Relaxed structures from a DFT study of the reaction Ti* + 2 Al(CH3)3(g) → [2 Al in Ti's place, with 2 CH3 adsorbed]* + Ti(CH3)4(g) at a top Ti atom (originally bonded to 5 O) on bare anatase TiO2(101)

They can include metastable forms and reference structures, such as a clean host or a free molecule. Learned potentials proposed many of the starting structures, and made any amorphous part.

A slab (Al2C2H6O128Ti63), relaxed in r2SCAN+rVV10 with the first 48 atoms held:
201
Lattice="12.7285 0 0 -3.7716 12.1569 0 0 0 32.5" pbc="T T F"
O 11.499 0.903 6
O 6.255 2.423 6
O 1.01 3.942 6
O 8.494 5.462 6
O 3.249 6.982 6
O -1.995 8.501 6
O 5.488 10.021 6
O 0.244 11.54 6
O 8.688 0.63 6.66
O 3.443 2.15 6.66
O 10.927 3.67 6.66
O 5.682 5.189 6.66
O 0.438 6.709 6.66
O 7.922 8.229 6.66
O 2.677 9.748 6.66
O -2.568 11.268 6.66
Ti 2.732 0.33 6.878
Ti 10.216 1.849 6.878
Ti 4.971 3.369 6.878
Ti -0.273 4.889 6.878
Ti 7.211 6.408 6.878
Ti 1.966 7.928 6.878
Ti 9.45 9.448 6.878
Ti 4.205 10.967 6.878
Ti 12.449 0.203 7.408
O 1.151 1.494 7.402
Ti 7.205 1.722 7.408
O 8.635 3.014 7.402
Ti 1.96 3.242 7.408
O 3.39 4.533 7.402
Ti 9.444 4.762 7.408
O -1.854 6.053 7.402
Ti 4.199 6.281 7.408
O 5.63 7.573 7.402
Ti -1.045 7.801 7.408
O 0.385 9.092 7.402
Ti 6.439 9.32 7.408
O 7.869 10.612 7.402
Ti 1.194 10.84 7.408
O 2.624 12.132 7.402
O 10.98 1.286 8.378
O 5.735 2.806 8.378
O 0.491 4.326 8.378
O 7.974 5.845 8.378
O 2.73 7.365 8.378
O -2.515 8.884 8.378
O 4.969 10.404 8.378
O -0.276 11.924 8.378
O 9.788 4.508 9.449
O 4.542 6.026 9.445
O -0.699 7.55 9.45
O 6.78 9.069 9.445
O -3.705 12.108 9.448
O 7.549 1.471 9.451
O 2.305 2.988 9.456
O 1.537 10.585 9.459
Ti 11.39 0.989 10.323
Ti 6.132 2.506 10.318
Ti 0.903 4.023 10.324
Ti 8.38 5.543 10.322
Ti 3.132 7.066 10.321
Ti -2.106 8.588 10.322
Ti 5.371 10.105 10.319
Ti 0.142 11.616 10.316
O 4.699 1.224 10.381
O -0.544 2.746 10.381
O 6.939 4.26 10.379
O 1.694 5.783 10.382
O 9.178 7.302 10.377
O 3.932 8.822 10.386
O -1.309 10.343 10.38
O 6.172 11.864 10.38
O 2.374 0.594 10.933
O 9.86 2.114 10.937
O 4.613 3.629 10.93
O -0.632 5.153 10.924
O 6.852 6.67 10.925
O 1.61 8.188 10.942
O 9.093 9.713 10.924
O 3.848 11.231 10.928
Ti 8.435 0.819 10.983
Ti 3.182 2.333 11.003
Ti 10.672 3.863 10.989
Ti 5.425 5.378 10.981
Ti 0.177 6.898 10.991
Ti 7.669 8.417 10.978
Ti 2.426 9.933 11.025
Ti -2.821 11.461 10.986
O 12.246 0.36 11.842
O 6.99 1.872 11.849
O 9.234 4.912 11.845
O 3.995 6.433 11.839
O -1.254 7.956 11.845
O 6.229 9.476 11.842
O 1.752 3.395 11.852
O 0.981 11.004 11.852
O 5.761 5.119 12.949
O 8.007 8.167 12.936
O 8.764 0.565 12.954
O 3.53 2.087 12.976
O 11.02 3.623 12.959
O 0.507 6.634 12.958
O 2.759 9.706 12.972
O -2.484 11.208 12.955
Ti 12.598 0.115 13.812
Ti 7.315 1.633 13.786
Ti 2.103 3.142 13.822
Ti 9.575 4.658 13.813
Ti 4.325 6.174 13.799
Ti -0.908 7.704 13.814
Ti 6.571 9.224 13.796
Ti 1.343 10.73 13.8
O 5.908 0.332 13.892
O 0.672 1.855 13.879
O 8.144 3.367 13.866
O 2.904 4.886 13.874
O 10.396 6.402 13.871
O 5.15 7.927 13.878
O -0.104 9.455 13.865
O 7.385 10.975 13.863
O 11.071 1.232 14.385
O 5.826 2.736 14.441
O 0.582 4.26 14.442
O 8.059 5.779 14.393
O 2.808 7.294 14.36
O -2.426 8.818 14.41
O 5.073 10.339 14.443
O -0.193 11.861 14.43
Ti 4.375 1.444 14.519
Ti -0.862 2.984 14.485
Ti 6.617 4.5 14.477
Ti 1.375 6.019 14.485
Ti 8.87 7.533 14.453
Ti -1.624 10.579 14.48
Ti 5.876 12.092 14.454
Ti 3.65 9.021 14.552
O 5.204 5.53 15.344
O 7.468 8.574 15.324
O 8.221 0.984 15.35
O 2.973 2.509 15.371
O 10.439 3.993 15.358
O -0.025 7.072 15.356
O 2.178 10.091 15.364
O -3.039 11.622 15.354
O -0.47 2.664 16.434
O 7.04 4.244 16.42
O 1.798 5.76 16.429
O 9.257 7.216 16.395
O 3.932 8.712 16.398
O -1.244 10.271 16.422
O 6.307 11.895 16.413
O 4.76 1.157 16.465
Ti 8.476 0.746 17.283
Ti 7.778 8.32 17.342
Ti 2.555 9.829 17.301
O 3.299 11.618 17.308
O 1.876 0.955 17.412
Ti 3.3 2.276 17.412
Ti 10.799 3.754 17.404
O 4.126 4.028 17.424
Ti 5.542 5.318 17.39
O -1.121 5.501 17.385
Ti 0.305 6.791 17.402
O 6.291 7.087 17.376
O 8.584 10.082 17.379
Ti -2.698 11.376 17.403
O 9.378 2.432 17.466
O 1.147 8.541 17.463
Al 4.85 8.176 17.834
Ti 0.309 2.126 17.936
Ti 7.78 3.659 17.92
Ti 2.579 5.222 17.933
Ti 10.016 6.677 17.904
Ti -0.467 9.711 17.916
Ti 7.026 11.201 17.868
Ti 5.504 0.585 17.989
O 6.292 9.417 17.982
O 7.057 1.833 18.067
O 1.826 3.354 18.131
O 9.319 4.851 18.137
O 4.062 6.455 18.121
O -1.182 7.889 18.125
O 1.042 10.925 18.1
O 12.298 0.291 18.173
O 3.745 9.358 18.748
O 4.232 1.577 18.831
O 11.755 3.075 18.814
O 6.509 4.605 18.796
O 1.242 6.094 18.812
O 8.724 7.621 18.764
O -1.751 10.658 18.8
O 5.506 11.885 18.789
Al 4.422 10.714 19.819
H 6.68 0.715 20.192
H 1.921 11.397 20.373
C 2.923 11.818 20.504
H 6.436 9.313 20.744
C 5.616 9.914 21.149
H 3.043 11.894 21.592
H 5.056 9.259 21.825
H 6.071 10.685 21.781

A slab (Al2C2H6O128Ti63), relaxed in r2SCAN+rVV10 with the first 48 atoms held:
201
Lattice="12.7285 0 0 -3.7716 12.1569 0 0 0 32.5" pbc="T T F"
O 11.499 0.903 6
O 6.255 2.423 6
O 1.01 3.942 6
O 8.494 5.462 6
O 3.249 6.982 6
O -1.995 8.501 6
O 5.488 10.021 6
O 0.244 11.54 6
O 8.688 0.63 6.66
O 3.443 2.15 6.66
O 10.927 3.67 6.66
O 5.682 5.189 6.66
O 0.438 6.709 6.66
O 7.922 8.229 6.66
O 2.677 9.748 6.66
O -2.568 11.268 6.66
Ti 2.732 0.33 6.878
Ti 10.216 1.849 6.878
Ti 4.971 3.369 6.878
Ti -0.273 4.889 6.878
Ti 7.211 6.408 6.878
Ti 1.966 7.928 6.878
Ti 9.45 9.448 6.878
Ti 4.205 10.967 6.878
Ti 12.449 0.203 7.408
O 1.151 1.494 7.402
Ti 7.205 1.722 7.408
O 8.635 3.014 7.402
Ti 1.96 3.242 7.408
O 3.39 4.533 7.402
Ti 9.444 4.762 7.408
O -1.854 6.053 7.402
Ti 4.199 6.281 7.408
O 5.63 7.573 7.402
Ti -1.045 7.801 7.408
O 0.385 9.092 7.402
Ti 6.439 9.32 7.408
O 7.869 10.612 7.402
Ti 1.194 10.84 7.408
O 2.624 12.132 7.402
O 10.98 1.286 8.378
O 5.735 2.806 8.378
O 0.491 4.326 8.378
O 7.974 5.845 8.378
O 2.73 7.365 8.378
O -2.515 8.884 8.378
O 4.969 10.404 8.378
O -0.276 11.924 8.378
O 7.548 1.469 9.449
O 9.791 4.51 9.447
O 4.544 6.032 9.447
O 6.781 9.067 9.447
O 2.301 2.988 9.452
O -0.698 7.547 9.456
O 1.538 10.583 9.456
O -3.706 12.108 9.451
Ti 11.389 0.984 10.324
Ti 6.139 2.504 10.321
Ti 0.895 4.03 10.317
Ti 8.383 5.551 10.322
Ti 3.127 7.074 10.315
Ti -2.103 8.586 10.323
Ti 5.37 10.104 10.32
Ti 0.147 11.606 10.319
O 4.697 1.224 10.378
O -0.543 2.745 10.38
O 6.94 4.265 10.375
O 1.694 5.783 10.383
O 9.18 7.303 10.379
O 3.934 8.819 10.388
O -1.312 10.341 10.381
O 6.171 11.863 10.381
O 2.372 0.593 10.939
O 9.858 2.115 10.927
O 4.612 3.632 10.918
O -0.63 5.152 10.932
O 6.855 6.671 10.935
O 1.608 8.187 10.937
O 9.092 9.712 10.921
O 3.848 11.23 10.932
Ti 8.431 0.822 10.986
Ti 3.188 2.326 10.984
Ti 10.669 3.858 10.983
Ti 5.43 5.373 10.974
Ti 0.178 6.899 11.004
Ti 7.668 8.424 10.983
Ti 2.423 9.938 11.036
Ti -2.821 11.461 10.992
O 12.243 0.361 11.848
O 6.992 1.881 11.846
O 9.24 4.915 11.841
O 3.987 6.429 11.844
O 6.231 9.473 11.841
O 0.98 10.997 11.845
O 1.752 3.4 11.851
O -1.252 7.955 11.851
O 8.772 0.577 12.947
O 5.755 5.11 12.945
O 3.539 2.107 12.957
O 11.015 3.612 12.955
O 0.519 6.639 12.977
O 8.016 8.184 12.95
O 2.748 9.688 12.969
O -2.499 11.192 12.961
Ti 12.588 0.101 13.818
Ti 7.339 1.624 13.81
Ti 2.08 3.159 13.783
Ti 9.587 4.68 13.807
Ti 4.309 6.205 13.769
Ti -0.905 7.705 13.821
Ti 6.564 9.219 13.801
Ti 1.359 10.703 13.827
O 5.909 0.336 13.866
O 0.666 1.857 13.873
O 8.148 3.376 13.864
O 2.902 4.888 13.895
O 10.393 6.415 13.872
O 5.147 7.921 13.876
O -0.104 9.445 13.876
O 7.391 10.967 13.875
O 11.068 1.222 14.412
O 0.581 4.257 14.441
Ti 6.637 4.493 14.446
O 8.061 5.792 14.369
O 2.814 7.293 14.413
O -2.423 8.818 14.447
O 5.058 10.343 14.383
O -0.202 11.861 14.375
Ti 4.391 1.423 14.457
O 5.837 2.733 14.481
Ti -0.871 2.975 14.479
Ti 1.374 6.019 14.521
Ti 8.86 7.548 14.476
Ti -1.618 10.582 14.485
Ti 5.86 12.087 14.463
Ti 3.636 9.047 14.596
O 8.223 0.974 15.338
O 5.218 5.541 15.335
O 7.442 8.563 15.346
O 2.966 2.485 15.353
O 10.457 4.028 15.351
O -0.04 7.062 15.37
O 2.186 10.102 15.366
O -3.026 11.63 15.362
O 4.699 1.057 16.419
O -0.489 2.666 16.429
O 7.092 4.329 16.415
O 9.232 7.207 16.425
O 4.023 8.784 16.41
O -1.195 10.315 16.433
O 6.246 11.787 16.403
O 1.762 5.747 16.471
Ti 3.248 2.305 17.276
O 4.065 4.048 17.292
Ti 5.462 5.336 17.26
Ti 8.554 0.727 17.362
O 9.342 2.507 17.371
Ti 10.803 3.784 17.399
O -1.146 5.515 17.418
Ti 0.297 6.832 17.409
O 6.301 7.057 17.447
Ti 7.774 8.333 17.384
O 1.11 8.562 17.445
O 8.597 10.062 17.387
Ti -2.704 11.352 17.405
O 3.335 11.614 17.398
O 1.922 0.949 17.464
Ti 2.633 9.775 17.479
Ti 5.553 0.55 17.879
Ti 0.281 2.1 17.924
Ti 7.805 3.643 17.872
Ti 10.007 6.693 17.933
Al 4.858 8.166 17.875
Ti -0.444 9.74 17.935
Ti 6.986 11.201 17.908
O 7.076 1.825 18.039
Ti 2.537 5.218 18.001
O 4.053 6.43 18.034
O 12.319 0.287 18.131
O 1.809 3.34 18.068
O -1.201 7.916 18.123
O 6.282 9.416 18.086
O 9.283 4.857 18.192
O 1.062 10.968 18.232
O 9.502 0.043 18.775
O 4.462 1.856 18.782
O 11.745 3.063 18.805
O 6.269 4.32 18.781
O 1.215 6.132 18.839
O 8.724 7.637 18.802
O 3.58 9.094 18.775
O -1.77 10.645 18.81
Al 5.162 3.235 19.835
H 2.646 3.998 20.263
H 3.72 5.427 20.261
C 3.659 4.354 20.485
H 7.136 1.807 20.795
C 6.304 2.4 21.187
H 3.699 4.327 21.581
H 5.721 1.733 21.832
H 6.742 3.156 21.848

A slab (Al2C2H6O128Ti63), relaxed in r2SCAN+rVV10 with the first 48 atoms held:
201
Lattice="12.7285 0 0 -3.7716 12.1569 0 0 0 32.5" pbc="T T F"
O 11.499 0.903 6
O 6.255 2.423 6
O 1.01 3.942 6
O 8.494 5.462 6
O 3.249 6.982 6
O -1.995 8.501 6
O 5.488 10.021 6
O 0.244 11.54 6
O 8.688 0.63 6.66
O 3.443 2.15 6.66
O 10.927 3.67 6.66
O 5.682 5.189 6.66
O 0.438 6.709 6.66
O 7.922 8.229 6.66
O 2.677 9.748 6.66
O -2.568 11.268 6.66
Ti 2.732 0.33 6.878
Ti 10.216 1.849 6.878
Ti 4.971 3.369 6.878
Ti -0.273 4.889 6.878
Ti 7.211 6.408 6.878
Ti 1.966 7.928 6.878
Ti 9.45 9.448 6.878
Ti 4.205 10.967 6.878
Ti 12.449 0.203 7.408
O 1.151 1.494 7.402
Ti 7.205 1.722 7.408
O 8.635 3.014 7.402
Ti 1.96 3.242 7.408
O 3.39 4.533 7.402
Ti 9.444 4.762 7.408
O -1.854 6.053 7.402
Ti 4.199 6.281 7.408
O 5.63 7.573 7.402
Ti -1.045 7.801 7.408
O 0.385 9.092 7.402
Ti 6.439 9.32 7.408
O 7.869 10.612 7.402
Ti 1.194 10.84 7.408
O 2.624 12.132 7.402
O 10.98 1.286 8.378
O 5.735 2.806 8.378
O 0.491 4.326 8.378
O 7.974 5.845 8.378
O 2.73 7.365 8.378
O -2.515 8.884 8.378
O 4.969 10.404 8.378
O -0.276 11.924 8.378
O 7.549 1.466 9.447
O 9.787 4.51 9.448
O 4.542 6.027 9.449
O -0.699 7.55 9.448
O 6.783 9.069 9.448
O 2.305 2.99 9.452
O 1.539 10.586 9.46
O -3.707 12.106 9.452
Ti 11.388 0.982 10.324
Ti 6.134 2.502 10.322
Ti 0.901 4.025 10.324
Ti 8.379 5.546 10.321
Ti 3.129 7.075 10.316
Ti -2.106 8.593 10.322
Ti 5.364 10.108 10.315
Ti 0.15 11.609 10.319
O 4.698 1.225 10.381
O -0.545 2.744 10.381
O 6.938 4.263 10.376
O 1.696 5.784 10.382
O 9.178 7.305 10.376
O 3.936 8.821 10.39
O -1.312 10.343 10.381
O 6.173 11.859 10.381
O 2.37 0.596 10.928
O 9.857 2.113 10.926
O 4.615 3.63 10.937
O -0.631 5.153 10.926
O 6.853 6.671 10.923
O 1.61 8.189 10.934
O 9.095 9.71 10.937
O 3.849 11.229 10.933
Ti 8.431 0.825 10.983
Ti 3.18 2.33 10.993
Ti 10.672 3.859 10.981
Ti 5.428 5.373 10.976
Ti 0.177 6.898 10.985
Ti 7.671 8.418 10.976
Ti 2.421 9.938 11.046
Ti -2.818 11.466 10.993
O 12.24 0.356 11.85
O 6.997 1.874 11.841
O 1.752 3.397 11.849
O 9.234 4.918 11.846
O 3.994 6.436 11.845
O -1.251 7.955 11.842
O 6.231 9.472 11.845
O 0.977 11.001 11.851
O 11.012 3.607 12.944
O 8.772 0.572 12.954
O 3.519 2.081 12.963
O 5.776 5.137 12.951
O 0.519 6.646 12.955
O 8 8.155 12.951
O 2.751 9.693 12.976
O -2.479 11.216 12.963
Ti 12.586 0.093 13.819
Ti 7.328 1.61 13.808
Ti 2.104 3.143 13.819
Ti 9.578 4.664 13.805
Ti 4.315 6.203 13.774
Ti -0.901 7.716 13.809
Ti 6.546 9.232 13.775
Ti 1.366 10.714 13.833
O 5.91 0.331 13.874
O 0.676 1.844 13.881
O 8.147 3.374 13.863
O 2.908 4.892 13.874
O 10.386 6.412 13.863
O 5.155 7.923 13.895
O -0.1 9.451 13.874
O 7.384 10.966 13.874
O 11.069 1.219 14.412
O 5.819 2.736 14.395
O 0.581 4.259 14.411
O 2.816 7.295 14.403
O -2.423 8.825 14.395
O 5.061 10.343 14.402
O -0.193 11.863 14.433
Ti 4.378 1.442 14.487
Ti -0.852 2.97 14.457
Ti 6.629 4.478 14.452
O 8.074 5.771 14.467
Ti 1.372 6.017 14.479
Ti 8.881 7.537 14.452
Ti -1.613 10.586 14.487
Ti 5.853 12.1 14.478
Ti 3.634 9.043 14.615
O 10.467 4.008 15.335
O 5.208 5.523 15.348
O 7.462 8.583 15.348
O 8.21 0.975 15.351
O 2.992 2.518 15.365
O -0.033 7.063 15.352
O 2.189 10.108 15.373
O -3.052 11.59 15.366
O 4.791 1.157 16.435
O -0.45 2.674 16.403
O 6.958 4.126 16.416
O 1.762 5.723 16.427
O 9.315 7.325 16.416
O 4.004 8.772 16.42
O -1.22 10.274 16.435
O 6.25 11.814 16.427
Ti 5.488 5.351 17.279
O 6.243 7.12 17.325
Ti 7.709 8.365 17.28
Ti 8.544 0.708 17.399
O 1.896 0.945 17.393
Ti 3.317 2.241 17.407
O 9.341 2.49 17.374
Ti 10.8 3.763 17.354
O -1.145 5.533 17.374
Ti 0.32 6.823 17.398
O 1.1 8.54 17.432
Ti -2.693 11.361 17.406
O 3.363 11.613 17.431
O 4.171 3.999 17.476
Ti 2.619 9.791 17.475
O 8.61 10.024 17.475
Ti 5.538 0.575 17.937
Ti 0.305 2.117 17.908
Ti 7.796 3.614 17.876
Ti 2.549 5.18 17.926
Ti 10.053 6.676 17.875
Al 4.824 8.166 17.908
Ti -0.443 9.734 17.937
Ti 7.002 11.223 17.926
O 9.325 4.849 18.043
O 4.045 6.408 18.044
O 6.273 9.43 18.047
O 12.326 0.292 18.126
O 1.839 3.333 18.126
O 7.065 1.849 18.178
O -1.208 7.897 18.177
O 1.068 10.933 18.183
O 9.515 0.032 18.807
O 4.256 1.537 18.813
O 11.743 3.068 18.772
O 6.709 4.893 18.786
O 1.255 6.096 18.806
O 8.509 7.336 18.786
O 3.549 9.105 18.782
O -1.742 10.673 18.813
Al 7.424 6.251 19.871
H 4.936 7.015 20.32
H 6.013 8.417 20.371
C 5.948 7.344 20.58
H 9.451 4.812 20.749
C 8.611 5.377 21.166
H 5.985 7.271 21.673
H 8.046 4.68 21.794
H 9.04 6.118 21.849

A slab (Al2C2H6O128Ti63), relaxed in r2SCAN+rVV10 with the first 48 atoms held:
201
Lattice="12.7285 0 0 -3.7716 12.1569 0 0 0 32.5" pbc="T T F"
O 11.499 0.903 6
O 6.255 2.423 6
O 1.01 3.942 6
O 8.494 5.462 6
O 3.249 6.982 6
O -1.995 8.501 6
O 5.488 10.021 6
O 0.244 11.54 6
O 8.688 0.63 6.66
O 3.443 2.15 6.66
O 10.927 3.67 6.66
O 5.682 5.189 6.66
O 0.438 6.709 6.66
O 7.922 8.229 6.66
O 2.677 9.748 6.66
O -2.568 11.268 6.66
Ti 2.732 0.33 6.878
Ti 10.216 1.849 6.878
Ti 4.971 3.369 6.878
Ti -0.273 4.889 6.878
Ti 7.211 6.408 6.878
Ti 1.966 7.928 6.878
Ti 9.45 9.448 6.878
Ti 4.205 10.967 6.878
Ti 12.449 0.203 7.408
O 1.151 1.494 7.402
Ti 7.205 1.722 7.408
O 8.635 3.014 7.402
Ti 1.96 3.242 7.408
O 3.39 4.533 7.402
Ti 9.444 4.762 7.408
O -1.854 6.053 7.402
Ti 4.199 6.281 7.408
O 5.63 7.573 7.402
Ti -1.045 7.801 7.408
O 0.385 9.092 7.402
Ti 6.439 9.32 7.408
O 7.869 10.612 7.402
Ti 1.194 10.84 7.408
O 2.624 12.132 7.402
O 10.98 1.286 8.378
O 5.735 2.806 8.378
O 0.491 4.326 8.378
O 7.974 5.845 8.378
O 2.73 7.365 8.378
O -2.515 8.884 8.378
O 4.969 10.404 8.378
O -0.276 11.924 8.378
O 7.548 1.467 9.448
O 9.787 4.509 9.448
O 4.541 6.027 9.448
O -0.698 7.549 9.448
O 6.783 9.07 9.448
O 2.305 2.99 9.452
O 1.539 10.586 9.46
O -3.707 12.106 9.452
Ti 11.389 0.982 10.325
Ti 6.135 2.5 10.322
Ti 0.902 4.025 10.324
Ti 8.38 5.546 10.321
Ti 3.13 7.074 10.315
Ti -2.104 8.592 10.322
Ti 5.365 10.108 10.315
Ti 0.152 11.608 10.319
O 4.698 1.224 10.381
O -0.545 2.744 10.38
O 6.938 4.262 10.376
O 1.697 5.784 10.382
O 9.179 7.304 10.376
O 3.936 8.821 10.39
O -1.311 10.343 10.381
O 6.173 11.859 10.382
O 2.37 0.596 10.927
O 9.857 2.113 10.927
O 4.615 3.63 10.936
O -0.631 5.153 10.927
O 6.853 6.671 10.921
O 1.61 8.189 10.934
O 9.095 9.71 10.936
O 3.85 11.229 10.934
Ti 8.431 0.824 10.985
Ti 3.18 2.33 10.993
Ti 10.672 3.858 10.982
Ti 5.429 5.372 10.976
Ti 0.178 6.897 10.986
Ti 7.672 8.417 10.976
Ti 2.422 9.937 11.047
Ti -2.817 11.465 10.993
O 12.24 0.357 11.849
O 6.998 1.873 11.842
O 1.752 3.397 11.849
O 9.234 4.917 11.846
O 3.994 6.436 11.844
O -1.25 7.955 11.843
O 6.231 9.472 11.844
O 0.978 11 11.851
O 11.013 3.607 12.946
O 5.777 5.136 12.948
O 8 8.154 12.949
O 8.773 0.571 12.956
O 3.518 2.08 12.962
O 0.52 6.645 12.956
O 2.753 9.692 12.976
O -2.479 11.216 12.962
Ti 12.586 0.094 13.819
Ti 7.329 1.609 13.809
Ti 2.104 3.144 13.819
Ti 9.578 4.664 13.806
Ti 4.315 6.204 13.773
Ti -0.899 7.716 13.81
Ti 6.547 9.233 13.773
Ti 1.368 10.713 13.833
O 5.911 0.33 13.875
O 0.675 1.845 13.881
O 8.148 3.373 13.863
O 2.907 4.892 13.872
O 10.387 6.412 13.863
O 5.156 7.922 13.895
O -0.098 9.45 13.875
O 7.383 10.968 13.872
O 11.07 1.219 14.415
O 5.819 2.735 14.393
O 0.582 4.26 14.415
O 2.816 7.294 14.403
O -2.423 8.826 14.393
O 5.062 10.342 14.403
O -0.192 11.862 14.432
Ti 4.378 1.441 14.487
Ti -0.852 2.97 14.459
Ti 6.628 4.478 14.45
O 8.074 5.772 14.466
Ti 1.373 6.017 14.481
Ti 8.882 7.537 14.451
Ti -1.613 10.585 14.487
Ti 5.854 12.099 14.481
Ti 3.636 9.041 14.618
O 10.466 4.009 15.337
O 5.205 5.519 15.344
O 7.465 8.587 15.344
O 8.212 0.975 15.352
O 2.991 2.516 15.364
O -0.032 7.061 15.353
O 2.191 10.106 15.374
O -3.051 11.591 15.364
O 4.79 1.157 16.434
O -0.451 2.675 16.406
O 6.957 4.125 16.414
O 1.768 5.727 16.431
O 9.316 7.326 16.415
O 4.006 8.768 16.422
O -1.221 10.275 16.434
O 6.248 11.808 16.431
Ti 5.486 5.353 17.276
O 6.244 7.12 17.303
Ti 7.706 8.368 17.276
Ti 8.544 0.709 17.4
O 1.893 0.948 17.392
Ti 3.314 2.244 17.405
O 9.339 2.492 17.374
Ti 10.798 3.764 17.356
O -1.148 5.536 17.374
Ti 0.32 6.824 17.4
O 1.098 8.541 17.431
Ti -2.696 11.363 17.406
O 3.362 11.614 17.431
O 4.168 4.001 17.469
Ti 2.618 9.792 17.473
O 8.608 10.028 17.47
Ti 5.536 0.577 17.937
Ti 0.304 2.119 17.91
Ti 7.795 3.614 17.874
Ti 2.551 5.183 17.932
Ti 10.051 6.677 17.875
Al 4.829 8.162 17.911
Ti -0.445 9.735 17.937
Ti 7 11.221 17.932
O 9.323 4.851 18.046
O 12.324 0.293 18.129
O 1.838 3.336 18.128
O 4.053 6.407 18.06
O 6.275 9.425 18.059
O 7.063 1.851 18.178
O -1.21 7.898 18.178
O 1.066 10.935 18.181
O 9.513 0.035 18.809
O 4.253 1.54 18.811
O 11.741 3.07 18.774
O 6.704 4.898 18.78
O 1.251 6.098 18.809
O 8.501 7.34 18.781
O 3.547 9.107 18.78
O -1.745 10.675 18.812
Al 7.412 6.26 19.855
H 5.201 7.915 20.138
C 5.962 7.319 20.654
H 9.45 4.864 20.754
C 8.586 5.395 21.165
H 5.381 6.639 21.289
H 6.436 8.036 21.335
H 8.029 4.665 21.763
H 8.979 6.13 21.875
